Relaxed structures from a DFT study of Sb on Ga's site at the extrinsic stacking fault on (111) in GaAs (F-43m)

They can include metastable forms, forms that only their symmetry keeps from distorting, and reference structures, such as a clean host or a free molecule. Many lattices were held, and may come from another functional. Learned potentials proposed many of the starting structures, and made any amorphous part.

A periodic cell with the fault and a point defect at one site (84 As, 83 Ga and 1 Sb atoms), relaxed in r2SCAN:
168
Lattice="12.0318 -6.9465 0 0 13.8931 0 0 0 22.9622" pbc="T T T"
As 10.018 -3.468 2.424
As 0 0.001 2.429
As 4.008 0.006 2.438
As 8.017 0.001 2.43
As 12.023 0.004 2.423
As 2.009 3.47 2.438
As 6.007 3.47 2.438
As 10.031 3.477 2.423
As 4.009 6.944 2.43
As 8.026 6.95 2.424
As 2.004 10.412 2.424
As 6.014 10.412 2.422
Ga 8.02 -4.631 3.247
Ga 12.022 -4.624 3.234
Ga 6.011 -1.169 3.233
Ga 10.022 -1.155 3.249
Ga 8.027 2.323 3.233
Ga 12.03 2.316 3.247
Ga 1.993 5.793 3.233
Ga 6.025 5.792 3.234
Ga 10.027 5.79 3.248
Ga 4.01 9.259 3.248
Ga 2.005 12.725 3.234
Ga 4.008 2.316 3.289
As 8.019 -4.631 5.701
As 12.009 -4.619 5.682
As 6.015 -1.182 5.681
As 10.02 -1.154 5.705
As 8.04 2.327 5.682
As 12.03 2.316 5.701
As 1.983 5.802 5.682
As 6.034 5.801 5.682
As 10.029 5.791 5.704
As 4.01 9.257 5.705
As 2.003 12.713 5.683
As 4.009 2.316 5.759
Ga 10.021 -5.787 6.528
Ga 8.021 -2.319 6.529
Ga 12.026 -2.313 6.523
Ga 1.956 1.132 6.475
Ga 6.064 1.128 6.473
Ga 10.028 1.16 6.53
Ga 8.024 4.634 6.524
Ga 12.03 4.627 6.528
Ga 4.009 4.688 6.474
Ga 2.002 8.108 6.528
Ga 6.018 8.107 6.529
Ga 4.009 11.574 6.524
As 1.743 1.009 8.901
As 6.291 0.998 8.894
As 4.007 4.94 8.899
As 4.009 -2.314 8.997
As 8.048 -2.346 8.998
As 12.03 -2.315 8.997
As 10.066 1.15 8.999
As 8.018 4.631 8.997
As 12.005 4.605 8.997
As 1.993 8.144 8.997
As 6.027 8.143 8.998
As 9.988 8.095 8.997
Sb 4.016 2.315 9.737
Ga 8.023 -4.631 9.826
Ga 11.956 -4.624 9.83
Ga 6.048 -1.227 9.829
Ga 10.024 -1.157 9.821
Ga 8.097 2.321 9.829
Ga 10.024 5.789 9.82
Ga 1.959 5.853 9.829
Ga 6.056 5.852 9.829
Ga 0.001 9.265 9.827
Ga 4.009 9.262 9.82
Ga 1.972 12.67 9.829
As 8.02 -4.63 12.282
As 12.024 -4.632 12.282
As 6.019 -1.159 12.281
As 10.027 -1.158 12.278
As 8.025 2.314 12.281
As 12.03 2.318 12.282
As 2.003 5.797 12.281
As 6.014 5.796 12.281
As 10.022 5.788 12.277
As 4.008 9.266 12.277
As 1.999 12.733 12.281
As 4.005 2.318 12.459
Ga 10.02 -3.472 13.11
Ga 4.008 -0.035 13.139
Ga 8.025 -0.002 13.109
Ga 12.027 0.005 13.108
Ga 1.969 3.494 13.141
Ga 6.044 3.492 13.138
Ga 10.028 3.475 13.109
Ga 12.024 6.944 13.108
Ga 4.009 6.954 13.108
Ga 8.021 6.95 13.109
Ga 2.002 10.417 13.11
Ga 6.015 10.418 13.108
As 12.03 -6.944 15.578
As 10.021 -3.47 15.578
As 4.008 -0.016 15.599
As 8.018 0.002 15.579
As 12.027 0.002 15.577
As 1.988 3.483 15.601
As 6.028 3.483 15.598
As 10.026 3.477 15.577
As 4.008 6.947 15.579
As 8.021 6.95 15.577
As 2.002 10.418 15.578
As 6.013 10.419 15.576
Ga 8.018 -4.629 16.396
Ga 12.02 -4.631 16.408
Ga 6.02 -1.164 16.407
Ga 10.024 -1.155 16.398
Ga 4.009 2.317 16.385
Ga 8.028 2.316 16.407
Ga 12.029 2.317 16.396
Ga 2 5.799 16.408
Ga 6.017 5.798 16.407
Ga 10.025 5.792 16.397
Ga 4.008 9.263 16.397
Ga 1.997 12.729 16.407
As 8.019 -4.63 18.85
As 4.009 2.316 18.844
As 12.029 2.316 18.85
As 12.027 -4.633 18.857
As 6.016 -1.159 18.857
As 10.026 -1.157 18.851
As 8.021 2.314 18.857
As 2.004 5.793 18.857
As 6.013 5.792 18.857
As 10.023 5.789 18.851
As 4.009 9.264 18.851
As 2 12.735 18.857
Ga 4.008 -2.314 19.669
Ga 8.022 -2.316 19.668
Ga 2.005 1.159 19.667
Ga 6.012 1.158 19.667
Ga 10.026 1.158 19.669
Ga -0.001 4.631 19.669
Ga 4.008 4.629 19.667
Ga 8.019 4.631 19.669
Ga 12.027 4.63 19.668
Ga 2.004 8.108 19.668
Ga 6.014 8.107 19.668
Ga 10.022 8.104 19.669
As 10.025 -5.788 22.121
As 4.009 -2.313 22.124
As 8.019 -2.315 22.12
As 2.004 1.158 22.122
As 6.013 1.158 22.122
As 10.023 1.159 22.12
As 0 4.631 22.124
As 4.008 4.63 22.122
As 8.016 4.63 22.124
As 12.03 4.631 22.12
As 2.004 8.104 22.12
As 6.014 8.103 22.12
Ga 12.03 -6.946 22.937
Ga 10.023 -3.471 22.935
Ga 4.008 0.004 22.944
Ga 8.019 0 22.939
Ga 12.028 0.002 22.933
Ga 2.007 3.472 22.944
Ga 6.01 3.471 22.943
Ga 10.026 3.476 22.934
Ga 4.009 6.947 22.938
Ga 8.022 6.948 22.935
Ga 2.004 10.418 22.935
Ga 6.014 10.418 22.933

A periodic cell with the fault and a point defect at one site (84 As, 83 Ga and 1 Sb atoms), relaxed in r2SCAN:
168
Lattice="12.0318 -6.9465 0 0 13.8931 0 0 0 22.9622" pbc="T T T"
As 6.016 -3.475 2.436
As 10.029 -3.476 2.441
As 0 -0.001 2.444
As 4.008 -0.002 2.441
As 8.021 -0.001 2.428
As 2.003 3.471 2.441
As 6.016 3.472 2.435
As 10.027 3.475 2.441
As 0 6.946 2.436
As 4.011 6.946 2.428
As 8.024 6.945 2.441
As 2.005 10.422 2.441
Ga 6.019 -1.157 3.246
Ga 10.024 -1.157 3.246
Ga 8.022 2.311 3.246
Ga 2.009 5.79 3.246
Ga 6.013 5.79 3.246
Ga 4.011 9.258 3.246
Ga 8.022 -4.632 3.254
Ga 2.004 -1.158 3.266
Ga 0.001 2.312 3.265
Ga 4.011 2.315 3.255
Ga 10.029 5.789 3.265
Ga 0 9.262 3.254
As 8.022 -4.632 5.713
As 2.007 -1.159 5.725
As 6.025 -1.156 5.699
As 10.02 -1.152 5.699
As 0 2.317 5.724
As 4.01 2.314 5.713
As 8.019 2.305 5.699
As 2.012 5.795 5.699
As 6.007 5.791 5.699
As 10.025 5.787 5.724
As 0 9.262 5.713
As 4.013 9.252 5.7
Ga 4.028 -2.326 6.504
Ga 8.024 -2.316 6.533
Ga 6.014 1.155 6.534
Ga 10.026 1.16 6.533
Ga 4.008 4.63 6.533
Ga 8.004 4.621 6.503
Ga 0 4.651 6.503
Ga 2.006 8.106 6.533
Ga 6.018 8.102 6.533
Ga 10.023 -5.787 6.55
Ga 2.009 1.159 6.551
Ga 0 11.573 6.551
As 10.029 -5.791 9.028
As 4.062 -2.346 8.962
As 8.03 -2.316 9.006
As 6.011 1.149 9.006
As 2.001 1.155 9.029
As 10.021 1.165 9.006
As 4 4.63 9.006
As 7.969 4.6 8.961
As 0 4.691 8.962
As 2.01 8.112 9.006
As 6.02 8.095 9.006
As 0 11.58 9.028
Ga 6.028 -1.163 9.828
Ga 10.023 -1.146 9.827
Ga 4.009 2.315 9.825
Ga 8.011 2.306 9.827
Ga -0.001 2.398 9.797
Ga 9.954 5.747 9.797
Ga 2.007 5.801 9.827
Ga 6.003 5.784 9.827
Ga -0.001 9.261 9.825
Ga 4.019 9.253 9.828
Ga 8.02 9.261 9.825
Ga 2.076 12.693 9.798
Sb 0 -0.001 11.971
As 8.013 -4.627 12.284
As 2.254 -1.303 12.277
As 6.043 -1.168 12.284
As 10.021 -1.131 12.283
As 4.018 2.319 12.284
As 7.999 2.296 12.283
As 0 2.603 12.275
As 9.777 5.644 12.275
As 2.011 5.816 12.283
As 5.989 5.779 12.283
As 4.032 9.243 12.284
As -0.001 9.252 12.284
Ga 6.013 -3.473 13.127
Ga 8.021 0 13.118
Ga 6.017 3.474 13.127
Ga 0 6.943 13.127
Ga 4.011 6.946 13.118
Ga 9.951 -3.411 13.171
Ga 4.103 0.032 13.172
Ga 10.009 3.376 13.171
Ga 2.08 3.536 13.171
Ga 7.929 6.979 13.171
Ga 2.022 10.322 13.172
As 0 -0.001 15.306
As 6.01 -3.471 15.591
As 10.031 -3.48 15.616
As 4.003 -0.001 15.616
As 8.021 -0.001 15.585
As 2.002 3.466 15.616
As 6.022 3.476 15.591
As 10.03 3.479 15.616
As 0 6.939 15.591
As 4.011 6.946 15.585
As 8.029 6.945 15.616
As 2.002 10.425 15.616
Ga 8.014 -4.627 16.414
Ga 6.015 -1.155 16.412
Ga 10.024 -1.162 16.412
Ga 1.91 -1.103 16.356
Ga 0.001 2.204 16.356
Ga 4.019 2.319 16.414
Ga 8.025 2.314 16.412
Ga 2.008 5.785 16.412
Ga 6.018 5.792 16.412
Ga 10.123 5.843 16.356
Ga 0 9.253 16.414
Ga 4.007 9.261 16.412
As 1.999 -1.155 18.828
As 0 2.307 18.827
As 10.034 5.792 18.827
As 8.024 -4.633 18.866
As 6.018 -1.16 18.864
As 10.027 -1.157 18.864
As 4.009 2.313 18.866
As 8.02 2.314 18.864
As 2.006 5.79 18.864
As 6.015 5.787 18.864
As 0 9.263 18.866
As 4.012 9.26 18.864
Ga 10.038 -5.796 19.666
Ga 3.999 -2.309 19.661
Ga 8.023 -2.319 19.678
Ga 1.995 1.151 19.666
Ga 6.014 1.157 19.678
Ga 10.028 1.159 19.678
Ga 0.001 4.616 19.661
Ga 4.01 4.628 19.678
Ga 8.034 4.637 19.661
Ga 2.005 8.105 19.678
Ga 6.019 8.103 19.678
Ga 0.001 11.589 19.666
As 10.029 -5.791 22.125
As 4.008 -2.315 22.122
As 8.023 -2.318 22.131
As 2.004 1.156 22.125
As 6.014 1.156 22.132
As 10.027 1.159 22.131
As 0 4.626 22.122
As 4.009 4.629 22.131
As 8.025 4.632 22.121
As 2.005 8.105 22.131
As 6.019 8.102 22.131
As 0 11.579 22.125
Ga 6.014 -3.473 22.94
Ga 10.03 -3.478 22.945
Ga 0.001 -0.001 22.947
Ga 4.007 -0.002 22.946
Ga 8.022 -0.001 22.939
Ga 2.003 3.469 22.945
Ga 6.019 3.474 22.94
Ga 10.029 3.476 22.945
Ga 0 6.943 22.941
Ga 4.011 6.946 22.939
Ga 8.026 6.945 22.945
Ga 2.004 10.423 22.945

A periodic cell with the fault and a point defect at one site (84 As, 83 Ga and 1 Sb atoms), relaxed in r2SCAN:
168
Lattice="12.0318 -6.9465 0 0 13.8931 0 0 0 22.9622" pbc="T T T"
As 10.019 -3.478 2.436
As 4.003 -0.005 2.437
As 8.013 -0.002 2.428
As 12.025 0 2.436
As 1.998 3.469 2.437
As 6.007 3.468 2.437
As 10.018 3.468 2.434
As 4.005 6.941 2.428
As 8.013 6.941 2.434
As 12.024 6.942 2.434
As 1.998 10.415 2.435
As 6.013 10.414 2.436
Ga 6.012 -1.161 3.248
Ga 10.019 -1.159 3.246
Ga 2.001 5.787 3.248
Ga 10.018 5.784 3.25
Ga 4.006 9.256 3.246
Ga 12.024 -4.635 3.253
Ga 4.003 2.311 3.254
Ga 8.014 2.311 3.254
Ga 12.024 2.314 3.254
Ga 6.009 5.784 3.254
Ga 8.016 9.255 3.254
Ga 1.998 12.73 3.253
As 12.021 -4.635 5.708
As 6.017 -1.161 5.701
As 10.02 -1.157 5.699
As 4.006 2.312 5.706
As 8.016 2.314 5.708
As 12.023 2.313 5.706
As 2.004 5.79 5.701
As 6.013 5.784 5.708
As 10.018 5.783 5.701
As 4.009 9.255 5.699
As 8.015 9.254 5.705
As 1.998 12.727 5.708
Ga 8.023 -2.323 6.521
Ga 12.028 -2.311 6.515
Ga 2 1.154 6.519
Ga 6.012 1.154 6.528
Ga 10.02 1.155 6.534
Ga 4.006 4.628 6.528
Ga 8.018 4.628 6.541
Ga 12.018 4.626 6.533
Ga 2 8.108 6.522
Ga 6.011 8.099 6.534
Ga 10.016 8.093 6.533
Ga 4.014 11.571 6.515
As 8.026 -2.323 8.987
As 12.029 -2.305 8.983
As 2.009 1.158 8.99
As 6.014 1.153 8.996
As 10.024 1.16 9.003
As 4.007 4.63 8.996
As 8.024 4.632 9.006
As 11.986 4.629 8.997
As 2.003 8.11 8.987
As 6.018 8.099 9.003
As 10.004 8.064 8.997
As 4.019 11.568 8.983
Ga 12.005 -4.644 9.73
Ga 1.982 12.716 9.731
Ga 8.027 -4.632 9.824
Ga 6.027 -1.163 9.802
Ga 10.021 -1.156 9.814
Ga 4.016 2.317 9.821
Ga 8.014 2.319 9.821
Ga 2.008 5.799 9.803
Ga 6.016 5.779 9.821
Ga 0.003 9.264 9.824
Ga 4.011 9.255 9.814
Ga 10.001 5.772 9.946
As 11.992 -4.42 12.179
As 2.17 12.593 12.179
As 6.122 -1.179 12.252
As 10.044 -1.148 12.272
As 4.005 2.311 12.272
As 8.031 2.335 12.271
As 11.988 2.325 12.278
As 6.039 5.785 12.271
As 2.042 5.889 12.252
As 8.009 9.218 12.278
As 4.029 9.269 12.272
As 10.244 5.913 12.358
Ga 10.002 3.597 13.045
Ga 8.117 6.862 13.045
Ga 6.034 -3.482 13.1
Ga 9.942 -3.446 13.125
Ga 4.131 -0.046 13.057
Ga 8.069 0.032 13.099
Ga 6.017 3.472 13.082
Ga 2.027 3.598 13.057
Ga 0.003 6.965 13.1
Ga 4.064 6.968 13.1
Ga 1.988 10.331 13.125
Sb 1.059 0.609 13.574
As 3.999 -0.024 15.545
As 9.996 3.438 15.535
As 1.98 3.474 15.545
As 7.976 6.937 15.535
As 10.007 -3.485 15.587
As 8.005 -0.015 15.569
As 12.015 -0.005 15.569
As 5.999 3.462 15.556
As 3.991 6.938 15.569
As 1.986 10.407 15.587
As 6.004 10.406 15.569
As 11.947 6.896 15.806
Ga 6 -1.175 16.392
Ga 10.011 -1.161 16.394
Ga 3.991 2.303 16.359
Ga 8 2.298 16.384
Ga 12.002 2.309 16.392
Ga 9.878 5.702 16.421
Ga 1.984 5.782 16.392
Ga 5.991 5.777 16.383
Ga 4.001 9.249 16.394
Ga 8.002 9.238 16.392
Ga 12.016 -4.608 16.462
Ga 2.018 12.708 16.461
As 6.009 -1.167 18.848
As 10.016 -1.162 18.85
As 3.996 2.306 18.824
As 8.005 2.31 18.842
As 12.016 2.306 18.847
As 1.995 5.787 18.849
As 6.003 5.777 18.842
As 4.002 9.254 18.85
As 8.006 9.252 18.847
As 12.02 -4.617 18.899
As 10.002 5.774 18.871
As 2.012 12.717 18.899
Ga 8.014 -2.324 19.665
Ga 12.023 -2.299 19.69
Ga 2.004 1.156 19.676
Ga 6.001 1.152 19.658
Ga 10.008 1.154 19.665
Ga 3.999 4.62 19.658
Ga 7.997 4.616 19.683
Ga 12.016 4.615 19.673
Ga 1.995 8.101 19.665
Ga 6.004 8.09 19.665
Ga 10.006 8.098 19.673
Ga 4.021 11.56 19.69
As 8.014 -2.322 22.121
As 12.023 -2.313 22.139
As 2 1.154 22.129
As 6.004 1.153 22.116
As 10.016 1.154 22.12
As 4.001 4.623 22.116
As 8.006 4.622 22.134
As 12.021 4.624 22.127
As 1.996 8.101 22.121
As 6.007 8.097 22.12
As 10.015 8.098 22.127
As 4.009 11.568 22.139
Ga 10.017 -3.477 22.944
Ga 4.005 -0.005 22.945
Ga 8.011 -0.004 22.935
Ga 12.023 0.003 22.946
Ga 1.999 3.471 22.946
Ga 6.002 3.465 22.945
Ga 10.015 3.466 22.944
Ga 4.002 6.939 22.936
Ga 8.01 6.94 22.944
Ga 12.024 6.942 22.941
Ga 1.997 10.414 22.944
Ga 6.014 10.41 22.946

A periodic cell with the fault and a point defect at one site (84 As, 83 Ga and 1 Sb atoms), relaxed in r2SCAN:
168
Lattice="12.0318 -6.9465 0 0 13.8931 0 0 0 22.9622" pbc="T T T"
As 10.026 -3.477 2.435
As 4.01 -0.003 2.436
As 8.021 -0.003 2.415
As 2.005 3.47 2.435
As 6.009 3.467 2.439
As 10.026 3.47 2.436
As 0 6.949 2.438
As 4.011 6.943 2.415
As 8.021 6.944 2.436
As 2.005 10.416 2.435
As 6.021 10.414 2.438
As 0 13.89 2.432
Ga 6.022 -1.159 3.238
Ga 10.022 -1.157 3.239
Ga 8.02 2.307 3.239
Ga 2.01 5.789 3.239
Ga 6.011 5.787 3.239
Ga 4.012 9.253 3.239
Ga 0 2.312 3.25
Ga 4.007 2.31 3.255
Ga 10.027 5.786 3.25
Ga 0 9.262 3.254
Ga 8.024 9.258 3.255
Ga 2.005 12.732 3.25
As 6.027 -1.158 5.689
As 10.02 -1.153 5.689
As 0.001 2.318 5.704
As 4.01 2.312 5.707
As 8.019 2.303 5.69
As 2.014 5.794 5.689
As 6.007 5.787 5.69
As 10.024 5.784 5.704
As 4.015 9.249 5.689
As 0.001 9.26 5.706
As 8.023 9.259 5.706
As 2.01 12.73 5.704
Ga 8.026 -2.318 6.524
Ga 2.007 1.155 6.525
Ga 6.016 1.152 6.524
Ga 10.026 1.158 6.524
Ga 0.001 4.65 6.495
Ga 4.008 4.629 6.525
Ga 8.006 4.619 6.497
Ga 2.008 8.105 6.524
Ga 6.019 8.098 6.524
Ga 10.027 8.102 6.524
Ga 0.001 11.574 6.524
Ga 4.03 11.564 6.494
As 8.027 -2.318 8.995
As 2.009 1.156 8.996
As 6.015 1.151 8.995
As 10.025 1.159 8.994
As 4.008 4.628 8.995
As 7.997 4.614 8.958
As 0.002 4.661 8.955
As 2.009 8.105 8.994
As 6.019 8.097 8.994
As 10.024 8.104 8.995
As 0.002 11.57 8.995
As 4.041 11.558 8.954
Ga 6.021 -1.163 9.814
Ga 10.028 -1.156 9.814
Ga 4.014 2.314 9.819
Ga 8.018 2.311 9.814
Ga 0 2.351 9.751
Ga 2.006 5.791 9.814
Ga 6.013 5.783 9.815
Ga 9.998 5.769 9.756
Ga 0.001 9.255 9.819
Ga 4.016 9.257 9.814
Ga 8.018 9.26 9.819
Ga 2.04 12.712 9.752
As 12.028 -4.387 12.175
As 9.829 5.671 12.185
As 2.217 12.604 12.176
As 6.052 -1.172 12.269
As 10.02 -1.125 12.268
As 4.006 2.308 12.275
As 7.996 2.293 12.269
As 2.014 5.821 12.269
As 5.987 5.772 12.269
As 4.04 9.234 12.268
As 0.001 9.262 12.275
As 8.025 9.256 12.275
Ga 9.995 -3.418 13.103
Sb 0.01 0.002 13.148
Ga 4.074 -0.009 13.101
Ga 8.023 0 13.103
Ga 9.995 3.418 13.105
Ga 2.033 3.526 13.101
Ga 6.011 3.466 13.102
Ga 0.001 6.947 13.101
Ga 4.015 6.942 13.103
Ga 7.961 6.941 13.105
Ga 2.041 10.359 13.103
Ga 6.02 10.414 13.102
As 10.026 -3.474 15.572
As 4.011 -0.007 15.571
As 8.019 -0.005 15.575
As 12.03 -0.005 15.57
As 2.002 3.471 15.571
As 6.014 3.468 15.571
As 10.022 3.466 15.574
As 4.009 6.941 15.575
As 8.016 6.939 15.573
As 2.008 10.413 15.572
As 6.015 10.415 15.571
As 12.026 6.939 15.936
Ga 6.017 -1.164 16.397
Ga 10.025 -1.158 16.398
Ga 4.01 2.311 16.391
Ga 8.016 2.308 16.399
Ga 2.004 5.787 16.396
Ga 6.011 5.782 16.398
Ga 0 9.256 16.392
Ga 4.013 9.255 16.398
Ga 8.019 9.258 16.392
Ga 12.03 -4.586 16.46
Ga 9.978 5.757 16.462
Ga 2.048 12.705 16.459
As 4.007 2.31 18.845
As -0.001 9.26 18.845
As 8.022 9.257 18.845
As 12.03 -4.603 18.899
As 6.017 -1.167 18.852
As 10.028 -1.157 18.853
As 8.014 2.311 18.853
As 2.001 5.789 18.852
As 6.011 5.779 18.853
As 9.995 5.767 18.9
As 4.015 9.257 18.852
As 2.033 12.714 18.898
Ga 8.025 -2.32 19.663
Ga 6.011 1.149 19.663
Ga 2.006 1.154 19.671
Ga 10.023 1.159 19.663
Ga 4.004 4.626 19.663
Ga 7.997 4.614 19.705
Ga -0.001 4.651 19.703
Ga 2.007 8.104 19.663
Ga 6.018 8.096 19.663
Ga 10.024 8.1 19.671
Ga -0.001 11.572 19.671
Ga 4.031 11.561 19.703
As 8.022 -2.321 22.118
As 2.006 1.155 22.126
As 6.011 1.153 22.118
As 10.027 1.157 22.118
As -0.001 4.641 22.149
As 4.007 4.625 22.118
As 2.004 8.104 22.118
As 6.019 8.1 22.118
As 10.024 8.102 22.126
As -0.001 11.572 22.126
As 4.021 11.567 22.149
As 8.008 4.62 22.15
Ga 10.025 -3.476 22.944
Ga 4.011 -0.004 22.944
Ga 8.021 -0.003 22.926
Ga 2.005 3.47 22.944
Ga 10.025 3.469 22.944
Ga 4.01 6.943 22.926
Ga 8.02 6.943 22.945
Ga 0 6.955 22.949
Ga 2.005 10.415 22.944
Ga 6.026 10.41 22.949
Ga -0.001 13.89 22.939
Ga 6.004 3.463 22.95

A periodic cell with the fault and a point defect at one site (84 As, 83 Ga and 1 Sb atoms), relaxed in r2SCAN:
168
Lattice="12.0318 -6.9465 0 0 13.8931 0 0 0 22.9622" pbc="T T T"
As 9.977 -3.443 2.391
As 8.018 0.009 2.439
As 12.029 -0.006 2.438
As 6.067 3.503 2.393
As 10.036 3.474 2.439
As 4.017 6.94 2.439
As 8.027 6.955 2.438
As 2.007 10.363 2.392
As 6.009 10.421 2.438
As 0.003 0.002 2.458
As 4.01 0.002 2.459
As 2.007 3.472 2.459
Ga 11.964 -4.589 3.223
Ga 4.082 2.357 3.226
Ga 2.007 12.656 3.225
Ga 8.011 -4.626 3.255
Ga 6.018 -1.156 3.255
Ga 10.02 -1.149 3.256
Ga 8.034 2.321 3.256
Ga 2.007 5.79 3.255
Ga 6.027 5.798 3.256
Ga 10.028 5.79 3.254
Ga -0.001 9.251 3.256
Ga 4.015 9.252 3.256
Sb 2.006 1.159 5.402
As 11.784 -4.487 5.705
As 6.026 -1.162 5.716
As 10.008 -1.14 5.715
As 8.049 2.325 5.715
As 12.027 2.289 5.716
As 4.261 2.459 5.707
As 2.007 5.799 5.716
As 6.038 5.806 5.715
As 10.02 5.784 5.715
As 4.017 9.236 5.715
As 7.996 9.271 5.714
As 2.006 12.448 5.706
Ga 6.017 8.104 6.55
Ga 8.026 -2.317 6.559
Ga 12.017 -2.219 6.605
Ga 6.11 1.124 6.606
Ga 10.028 1.158 6.55
Ga 8.021 4.63 6.56
Ga 11.958 4.569 6.605
Ga 4.029 4.728 6.605
Ga 2.007 8.108 6.56
Ga 9.936 8.07 6.604
Ga 4.087 11.516 6.605
As 2.006 1.157 8.737
As 10.035 -5.79 9.048
As 4.007 -2.31 9.049
As 8.028 -2.321 9.023
As 6.01 1.157 9.05
As 10.028 1.156 9.017
As 0.005 4.623 9.049
As 4.008 4.623 9.05
As 8.015 4.626 9.024
As 2.006 8.11 9.024
As 6.016 8.103 9.017
As 0.005 11.584 9.049
Ga 6.025 -1.164 9.847
Ga 10.031 -1.159 9.844
Ga 2.006 -1.048 9.79
Ga 0.097 2.258 9.79
Ga 3.915 2.258 9.791
Ga 8.021 2.31 9.845
Ga 12.03 2.318 9.844
Ga 2.006 5.796 9.846
Ga 6.012 5.788 9.845
Ga 10.019 5.783 9.847
Ga 4.013 9.264 9.844
Ga 8.024 9.256 9.844
As 2.006 -1.153 12.258
As 6.016 -1.159 12.297
As 10.026 -1.159 12.293
As 0.006 2.31 12.257
As 4.005 2.31 12.258
As 8.022 2.314 12.294
As 2.006 5.786 12.297
As 6.017 5.787 12.294
As 10.028 5.787 12.297
As 0 9.259 12.294
As 4.011 9.259 12.293
As 8.02 9.26 12.293
Ga 6.016 -3.474 13.113
Ga 10.038 -3.482 13.097
Ga 0.011 0.004 13.099
Ga 4 0.004 13.1
Ga 8.021 -0.003 13.115
Ga 2.005 3.459 13.1
Ga 6.004 3.464 13.098
Ga 10.026 3.472 13.115
Ga 0.001 6.944 13.113
Ga 4.01 6.944 13.115
Ga 8.022 6.944 13.114
Ga 2.005 10.431 13.098
As 10.03 -3.477 15.572
As 0.002 0 15.571
As 4.008 0 15.571
As 8.022 -0.002 15.582
As 2.005 3.469 15.571
As 6.012 3.469 15.572
As 10.025 3.471 15.582
As 0 6.946 15.581
As 4.011 6.947 15.582
As 8.02 6.944 15.582
As 2.005 10.423 15.572
As 6.017 10.418 15.581
Ga 8.025 -4.632 16.395
Ga 2.005 -1.156 16.396
Ga 6.012 -1.157 16.39
Ga 10.029 -1.163 16.396
Ga 0.003 2.313 16.395
Ga 4.008 2.313 16.396
Ga 8.017 2.315 16.396
Ga 2.005 5.783 16.39
Ga 6.015 5.784 16.396
Ga 10.031 5.79 16.39
Ga 0.002 9.263 16.396
Ga 4.009 9.264 16.396
As 6.01 -1.155 18.843
As 2.005 5.783 18.843
As 10.031 5.791 18.843
As 8.022 -4.631 18.851
As 2.004 -1.155 18.853
As 10.027 -1.159 18.851
As 0.002 2.314 18.852
As 4.008 2.314 18.853
As 8.019 2.315 18.852
As 6.015 5.787 18.852
As 0.001 9.263 18.852
As 4.009 9.263 18.851
Ga 10.028 -5.79 19.667
Ga 4.01 -2.313 19.667
Ga 8.014 -2.311 19.655
Ga 2.005 1.158 19.678
Ga 6.013 1.157 19.668
Ga 10.026 1.158 19.665
Ga 0.002 4.629 19.667
Ga 4.008 4.63 19.668
Ga 8.029 4.635 19.656
Ga 2.005 8.096 19.656
Ga 6.016 8.104 19.664
Ga 0 11.58 19.667
As 10.029 -5.787 22.124
As 4.008 -2.313 22.125
As 8.005 -2.305 22.108
As 2.006 1.159 22.138
As 6.014 1.159 22.125
As 10.027 1.159 22.124
As 0.001 4.629 22.124
As 4.011 4.63 22.125
As 8.038 4.641 22.109
As 2.006 8.086 22.108
As 6.016 8.105 22.123
As 0.002 11.58 22.125
Ga 10.007 -3.461 22.908
Ga 8.02 0.005 22.942
Ga 12.03 -0.003 22.94
Ga 6.035 3.485 22.909
Ga 10.031 3.474 22.942
Ga 4.014 6.944 22.942
Ga 8.024 6.951 22.941
Ga 2.005 10.398 22.909
Ga 6.012 10.42 22.94
Ga 0 0.001 22.956
Ga 4.012 0 22.958
Ga 2.006 3.476 22.958
